Relaxed structures from a DFT study of Si on Al's site at the intrinsic stacking fault on (111) in AlP (F-43m)

They can include metastable forms, forms that only their symmetry keeps from distorting, and reference structures, such as a clean host or a free molecule. Many lattices were held, and may come from another functional. Learned potentials proposed many of the starting structures, and made any amorphous part.

A periodic cell with the fault and a point defect at one site (95 Al, 96 P and 1 Si atoms, charge +1), relaxed in r2SCAN:
192
Lattice="11.6084 -6.7021 0 0 13.4042 0 0 0 25.2968" pbc="T T T"
Al 9.697 -3.339 0.006
Al 3.868 -0.025 0.006
Al 1.912 3.363 0.006
Al 9.652 3.366 0.006
Al 7.741 6.677 0.006
Al 1.956 10.068 0.006
P 0 0.001 2.274
P 5.804 -3.35 2.358
P 9.668 -3.348 2.363
P 3.874 0.004 2.363
P 7.739 0.001 2.355
P 9.674 3.346 2.362
P 1.94 3.354 2.363
P 5.805 3.352 2.358
P 0 6.703 2.358
P 3.87 6.703 2.355
P 7.734 6.706 2.362
P 1.934 10.048 2.363
Al 1.953 -1.127 3.134
Al 0 2.256 3.134
Al 9.655 5.575 3.133
Al 7.733 -4.464 3.159
Al 5.811 -1.119 3.156
Al 9.673 -1.109 3.156
Al 3.875 2.238 3.159
Al 7.733 2.231 3.155
Al 1.936 5.593 3.156
Al 5.798 5.583 3.156
Al 0 8.93 3.159
Al 3.875 8.932 3.156
P 7.737 -4.466 5.521
P 1.923 -1.109 5.498
P 5.803 -1.114 5.518
P 9.672 -1.118 5.518
P 0 2.221 5.498
P 3.871 2.236 5.521
P 7.741 2.235 5.518
P 1.936 5.584 5.518
P 5.806 5.588 5.518
P 9.686 5.593 5.497
P 0 8.935 5.52
P 3.867 8.937 5.518
Al 9.671 -5.583 6.307
Al 3.864 -2.23 6.301
Al 7.737 -2.232 6.313
Al 1.937 1.119 6.307
Al 5.806 1.119 6.313
Al 9.674 1.115 6.313
Al 0 4.463 6.3
Al 3.872 4.47 6.313
Al 7.744 4.472 6.3
Al 1.934 7.817 6.313
Al 5.802 7.821 6.313
Al 0 11.169 6.307
P 9.674 -5.585 8.672
P 3.864 -2.23 8.668
P 7.738 -2.233 8.677
P 1.934 1.117 8.672
P 5.805 1.119 8.677
P 9.674 1.117 8.677
P 0 4.463 8.668
P 3.87 4.469 8.677
P 7.744 4.472 8.668
P 1.934 7.819 8.677
P 5.803 7.821 8.677
P 0 11.172 8.672
Al 9.673 -3.351 9.471
Al 5.8 -3.348 9.47
Al 0 0.001 9.472
Al 3.869 0.001 9.471
Al 7.739 0.001 9.474
Al 1.935 3.351 9.471
Al 5.808 3.354 9.469
Al 9.674 3.352 9.471
Al 0 6.698 9.469
Al 3.869 6.703 9.474
Al 7.739 6.704 9.471
Al 1.934 10.054 9.471
P 9.674 -3.35 11.847
P 5.802 -3.349 11.846
P 0 0.001 11.847
P 3.869 0 11.847
P 7.739 0.001 11.849
P 1.934 3.352 11.847
P 5.806 3.353 11.845
P 9.673 3.352 11.847
P 0 6.701 11.845
P 3.869 6.703 11.849
P 7.739 6.702 11.847
P 1.935 10.054 11.847
Al 9.673 -5.584 12.64
Al 3.869 -2.233 12.642
Al 7.738 -2.234 12.639
Al 1.935 1.118 12.64
Al 5.804 1.119 12.639
Al 9.674 1.117 12.639
Al 0 4.468 12.643
Al 3.87 4.468 12.639
Al 7.739 4.469 12.642
Al 1.934 7.82 12.639
Al 5.804 7.821 12.639
Al 0 11.171 12.64
P 9.673 -5.584 15.018
P 3.871 -2.234 15.022
P 7.739 -2.234 15.017
P 1.935 1.118 15.018
P 5.804 1.118 15.017
P 9.674 1.118 15.017
P 0 4.471 15.022
P 3.869 4.468 15.017
P 7.737 4.468 15.022
P 1.934 7.82 15.017
P 5.805 7.82 15.017
P 0 11.17 15.018
Al 5.807 -3.352 15.806
Al 9.673 -3.35 15.802
Al 0 0.001 15.799
Al 3.87 0.001 15.802
Al 7.739 0.001 15.799
Al 1.935 3.352 15.802
Al 5.801 3.35 15.806
Al 9.674 3.351 15.802
Al 0 6.706 15.806
Al 3.869 6.703 15.799
Al 7.738 6.703 15.802
Al 1.935 10.053 15.802
P 5.811 -3.354 18.182
P 9.673 -3.348 18.178
P 0 0.001 18.174
P 3.871 0 18.178
P 7.739 0.001 18.173
P 5.797 3.348 18.182
P 1.935 3.354 18.178
P 9.672 3.35 18.178
P 0 6.711 18.182
P 3.869 6.703 18.173
P 7.737 6.702 18.178
P 1.936 10.052 18.178
Al 7.746 -4.472 18.97
Al 1.936 -1.117 18.951
Al 5.807 -1.118 18.959
Al 9.674 -1.112 18.959
Al 0 2.236 18.951
Al 3.862 2.23 18.971
Al 7.735 2.233 18.959
Al 1.934 5.59 18.959
Al 5.801 5.584 18.959
Al 9.672 5.585 18.951
Al 0 8.946 18.97
Al 3.873 8.935 18.959
P 1.942 -1.12 21.331
P 5.81 -1.12 21.334
P 9.674 -1.109 21.334
P 0 2.243 21.331
P 7.733 2.232 21.334
P 1.934 5.593 21.334
P 5.798 5.582 21.334
P 9.666 5.582 21.331
P 3.876 8.934 21.334
P 7.753 -4.475 21.356
P 3.855 2.226 21.356
P 0 8.953 21.356
Al 9.696 -5.597 22.109
Al 3.879 -2.239 22.115
Al 7.746 -2.233 22.122
Al 1.912 1.105 22.109
Al 5.8 1.111 22.122
Al 9.67 1.124 22.122
Al 0 4.48 22.115
Al 3.862 4.469 22.121
Al 7.729 4.463 22.115
Al 1.938 7.826 22.122
Al 5.808 7.814 22.122
Al 0 11.197 22.108
P 9.742 -5.624 24.523
P 3.88 -2.239 24.489
P 7.755 -2.246 24.494
P 1.866 1.078 24.524
P 5.785 1.111 24.495
P 9.677 1.138 24.494
P 0 4.481 24.489
P 3.854 4.455 24.494
P 7.728 4.463 24.489
P 1.931 7.84 24.494
P 5.824 7.813 24.494
P 0 11.25 24.523
Al 5.816 -3.357 25.29
Si -0.001 0.001 25.288
Al 7.739 0.001 25.287
Al 5.792 3.345 25.29
Al 0 6.716 25.29
Al 3.87 6.703 25.287
